Relaxed structures from a DFT study of WF6 adsorbed on amorphous SiO2 with 4.1 Si-CH3 per nm²

They can include metastable forms and reference structures, such as a clean host or a free molecule. Learned potentials proposed many of the starting structures, and made any amorphous part.

A slab (C6F6H24O54Si29W), relaxed in r2SCAN+rVV10 with the first 34 atoms held:
120
Lattice="12.0481 0 0 -0.1842 12.0409 0 0 0 32" pbc="T T F"
H 6.495 8.504 5
H 1.397 2.37 5.221
H 5.891 4.253 5.189
H 11.44 11.547 5.236
O 0.269 11.591 5.618
O 0.771 2.226 5.933
O 8.161 3.645 6.092
H 10.633 4.226 6.212
Si 6.606 3.958 6.436
Si 6.571 8.685 6.449
Si 0.771 0.764 6.654
O 7.192 10.182 6.744
H 2.94 4.14 6.884
Si 9.444 3.98 7.027
O 5.941 2.668 7.147
O 7.549 7.546 7.092
O 5.076 8.57 7.086
O 2.237 0.405 7.21
O 6.488 5.182 7.481
O 9.145 0.083 7.704
O 11.695 0.874 7.784
O 9.067 5.368 7.81
O 3.884 10.753 7.875
O 9.703 2.679 7.951
Si 7.654 6.183 7.968
Si 7.948 10.878 8
Si 3.326 0.06 8.346
Si 10.2 1.178 8.301
Si 4.285 9.267 8.312
O 8.806 9.659 8.647
O 2.967 8.441 8.835
O 6.863 11.426 9.101
O 5.329 9.28 9.562
O 2.308 11.819 9.685
Si 2.993 4.308 8.336
O 2.992 5.902 8.486
O 4.471 1.163 8.66
Si 5.357 2.519 8.668
O 4.359 3.74 8.986
O 1.768 3.641 9.169
O 7.327 6.46 9.525
Si 2.85 7.033 9.6
O 6.515 2.634 9.816
O 10.343 1.088 9.901
Si 9.225 9.486 10.202
O 1.425 6.816 10.351
O 10.71 10.039 10.424
O 11.714 3.271 10.612
O 4.145 7.037 10.591
Si 1.285 3.344 10.69
O 9.043 7.976 10.717
Si 7.109 11.46 10.711
O 9.027 3.139 10.831
Si 10.447 2.323 10.948
Si 4.982 8.405 10.92
O 7.93 0.846 11.046
Si 7.576 2.412 11.025
Si 7.702 7.091 10.961
Si 2.027 0.323 11.126
O 8.209 10.361 11.092
O 1.987 1.956 11.195
O 0.341 11.859 11.354
O 6.425 7.966 11.515
O 1.681 4.596 11.685
Si 11.472 10.597 11.732
Si 1.188 6.156 11.821
O 5.893 11.241 11.755
O 3.977 9.265 11.852
O 8.056 5.986 12.062
O 0.365 9.354 12.161
O 2.799 11.68 12.247
O 10.74 1.742 12.416
O 7.06 2.719 12.54
O 11.742 6.191 12.466
O 1.969 7.206 12.81
Si 3.385 10.322 12.935
O 10.424 11.16 12.85
H 10.408 4.333 13.123
H 8.945 3.44 13.289
Si 1.174 8.558 13.317
F 3.896 2.489 13.429
Si 5.995 11.209 13.417
Si 10.311 0.611 13.496
Si 8.574 5.841 13.611
C 9.502 4.249 13.725
H 7.06 9.078 13.739
H 8.304 10.316 13.694
O 8.742 0.916 13.802
Si 7.366 1.801 13.892
F 1.31 2.673 13.881
O 2.268 9.598 13.864
O 6.198 0.69 13.956
Si 11.318 6.671 14.008
O 9.724 6.971 13.974
O 4.563 10.678 13.951
C 7.304 10.094 14.055
H 6.268 5.51 14.392
O 0.055 8.069 14.37
H 9.792 3.988 14.739
C 7.123 6.103 14.722
H 6.825 7.154 14.689
F 2.994 4.453 14.814
H 0.244 0.413 14.933
W 2.833 2.621 14.913
F 2.691 0.793 15.014
H 11.924 4.439 14.954
C 11.255 0.725 15.068
H 7.301 10.122 15.147
C 11.905 5.472 15.292
H 6.495 3.508 15.438
H 11.245 1.736 15.48
C 7.269 2.743 15.47
H 0.87 5.757 15.583
H 10.807 0.054 15.805
H 8.201 3.212 15.768
H 7.343 5.854 15.762
F 4.283 2.55 16.041
H 6.985 2.027 16.244
H 11.284 5.527 16.189
F 1.751 2.814 16.395

A slab (C6F6H24O54Si29W), relaxed in r2SCAN+rVV10 with the first 34 atoms held:
120
Lattice="12.0481 0 0 -0.1842 12.0409 0 0 0 32" pbc="T T F"
H 6.495 8.504 5
H 1.397 2.37 5.221
H 5.891 4.253 5.189
H 11.44 11.547 5.236
O 0.269 11.591 5.618
O 0.771 2.226 5.933
O 8.161 3.645 6.092
H 10.633 4.226 6.212
Si 6.606 3.958 6.436
Si 6.571 8.685 6.449
Si 0.771 0.764 6.654
O 7.192 10.182 6.744
H 2.94 4.14 6.884
Si 9.444 3.98 7.027
O 5.941 2.668 7.147
O 7.549 7.546 7.092
O 5.076 8.57 7.086
O 2.237 0.405 7.21
O 6.488 5.182 7.481
O 9.145 0.083 7.704
O 11.695 0.874 7.784
O 9.067 5.368 7.81
O 3.884 10.753 7.875
O 9.703 2.679 7.951
Si 7.654 6.183 7.968
Si 7.948 10.878 8
Si 3.326 0.06 8.346
Si 10.2 1.178 8.301
Si 4.285 9.267 8.312
O 8.806 9.659 8.647
O 2.967 8.441 8.835
O 6.863 11.426 9.101
O 5.329 9.28 9.562
O 2.308 11.819 9.685
Si 2.992 4.308 8.335
O 2.991 5.902 8.488
O 4.471 1.163 8.66
Si 5.356 2.52 8.669
O 4.357 3.74 8.986
O 1.763 3.641 9.163
O 7.324 6.461 9.524
Si 2.848 7.034 9.601
O 6.51 2.637 9.823
O 10.342 1.091 9.901
Si 9.224 9.485 10.202
O 1.423 6.818 10.353
O 10.711 10.036 10.421
O 11.71 3.275 10.61
O 4.143 7.038 10.593
Si 1.281 3.346 10.684
O 9.04 7.976 10.718
Si 7.109 11.461 10.711
O 9.025 3.142 10.835
Si 10.444 2.326 10.948
Si 4.979 8.407 10.921
O 7.932 0.847 11.042
Si 7.575 2.412 11.031
Si 7.698 7.093 10.96
Si 2.026 0.325 11.124
O 8.21 10.362 11.093
O 1.982 1.958 11.189
O 0.341 11.858 11.349
O 6.422 7.968 11.515
O 1.682 4.596 11.679
Si 11.478 10.592 11.726
Si 1.188 6.155 11.823
O 3.974 9.27 11.849
O 5.894 11.245 11.756
O 8.049 5.986 12.062
O 0.375 9.35 12.148
O 2.797 11.687 12.249
O 10.739 1.743 12.415
O 11.744 6.186 12.472
O 7.067 2.709 12.552
O 1.97 7.205 12.81
Si 3.383 10.327 12.934
O 10.436 11.152 12.851
H 10.4 4.33 13.168
F 3.897 2.591 13.318
H 8.923 3.456 13.31
Si 1.177 8.559 13.312
Si 5.995 11.208 13.419
Si 10.322 0.604 13.491
Si 8.566 5.857 13.612
H 7.057 9.076 13.722
H 8.302 10.312 13.699
O 8.748 0.888 13.79
C 9.482 4.262 13.752
Si 7.382 1.785 13.9
F 1.308 2.684 13.852
O 2.267 9.601 13.862
O 6.201 0.688 13.963
Si 11.311 6.681 14.008
O 9.719 6.989 13.96
O 4.562 10.679 13.95
C 7.3 10.087 14.052
H 6.262 5.535 14.413
O 0.053 8.076 14.363
F 2.915 4.593 14.613
C 7.116 6.141 14.722
H 6.81 7.187 14.666
W 2.87 2.764 14.822
H 9.744 4.009 14.776
H 0.271 0.45 14.909
F 2.824 0.94 15.03
H 11.908 4.456 14.979
C 11.276 0.736 15.056
H 7.29 10.102 15.145
C 11.876 5.491 15.311
H 6.781 3.638 15.443
H 11.248 1.747 15.466
C 7.341 2.708 15.494
H 0.83 5.784 15.626
H 10.854 0.055 15.799
H 7.345 5.921 15.766
F 4.365 2.854 15.889
H 8.338 2.927 15.869
H 6.843 2.063 16.22
H 11.231 5.546 16.191
F 1.842 2.974 16.341

A slab (C6F6H24O54Si29W), relaxed in r2SCAN+rVV10 with the first 34 atoms held:
120
Lattice="12.0481 0 0 -0.1842 12.0409 0 0 0 32" pbc="T T F"
H 6.495 8.504 5
H 1.397 2.37 5.221
H 5.891 4.253 5.189
H 11.44 11.547 5.236
O 0.269 11.591 5.618
O 0.771 2.226 5.933
O 8.161 3.645 6.092
H 10.633 4.226 6.212
Si 6.606 3.958 6.436
Si 6.571 8.685 6.449
Si 0.771 0.764 6.654
O 7.192 10.182 6.744
H 2.94 4.14 6.884
Si 9.444 3.98 7.027
O 5.941 2.668 7.147
O 7.549 7.546 7.092
O 5.076 8.57 7.086
O 2.237 0.405 7.21
O 6.488 5.182 7.481
O 9.145 0.083 7.704
O 11.695 0.874 7.784
O 9.067 5.368 7.81
O 3.884 10.753 7.875
O 9.703 2.679 7.951
Si 7.654 6.183 7.968
Si 7.948 10.878 8
Si 3.326 0.06 8.346
Si 10.2 1.178 8.301
Si 4.285 9.267 8.312
O 8.806 9.659 8.647
O 2.967 8.441 8.835
O 6.863 11.426 9.101
O 5.329 9.28 9.562
O 2.308 11.819 9.685
Si 2.993 4.308 8.336
O 2.991 5.902 8.486
O 4.471 1.163 8.66
Si 5.356 2.519 8.668
O 4.359 3.74 8.986
O 1.766 3.641 9.168
O 7.327 6.461 9.525
Si 2.849 7.033 9.601
O 6.513 2.635 9.817
O 10.343 1.089 9.901
Si 9.225 9.486 10.202
O 1.425 6.818 10.352
O 10.71 10.039 10.423
O 11.713 3.271 10.613
O 4.145 7.037 10.591
Si 1.284 3.345 10.688
O 9.042 7.976 10.718
Si 7.109 11.46 10.711
O 9.027 3.14 10.831
Si 10.446 2.324 10.948
Si 4.981 8.405 10.92
O 7.93 0.846 11.047
Si 7.576 2.412 11.026
Si 7.701 7.092 10.961
Si 2.027 0.324 11.125
O 8.209 10.361 11.092
O 1.987 1.957 11.194
O 0.341 11.86 11.353
O 6.424 7.967 11.515
O 1.682 4.597 11.684
Si 11.473 10.597 11.731
Si 1.188 6.156 11.822
O 5.893 11.241 11.754
O 3.975 9.266 11.852
O 8.054 5.986 12.062
O 0.367 9.354 12.158
O 2.798 11.681 12.247
O 10.738 1.742 12.416
O 7.061 2.718 12.542
O 11.742 6.191 12.468
O 1.969 7.206 12.811
Si 3.384 10.323 12.934
O 10.425 11.159 12.851
H 10.409 4.335 13.129
H 8.945 3.443 13.295
Si 1.175 8.559 13.316
F 3.893 2.514 13.409
Si 5.994 11.209 13.417
Si 10.312 0.61 13.496
Si 8.574 5.843 13.61
C 9.502 4.253 13.729
H 7.057 9.078 13.738
H 8.302 10.313 13.696
O 8.742 0.912 13.801
Si 7.367 1.798 13.893
F 1.302 2.672 13.866
O 2.267 9.599 13.863
O 6.197 0.69 13.954
Si 11.315 6.675 14.008
O 9.722 6.977 13.97
O 4.562 10.679 13.951
C 7.302 10.092 14.055
H 6.269 5.513 14.396
O 0.053 8.073 14.368
H 9.789 3.995 14.745
C 7.124 6.107 14.724
H 6.825 7.157 14.692
F 2.963 4.487 14.765
H 0.247 0.421 14.93
W 2.83 2.654 14.891
F 2.711 0.825 15.017
H 11.924 4.447 14.959
C 11.257 0.728 15.066
H 7.297 10.12 15.148
C 11.896 5.48 15.298
H 6.518 3.517 15.443
H 11.242 1.739 15.478
C 7.275 2.736 15.473
H 0.855 5.771 15.601
H 10.814 0.055 15.805
H 8.215 3.186 15.778
H 7.347 5.858 15.763
F 4.284 2.623 16.015
H 6.974 2.023 16.243
H 11.263 5.529 16.188
F 1.753 2.85 16.377
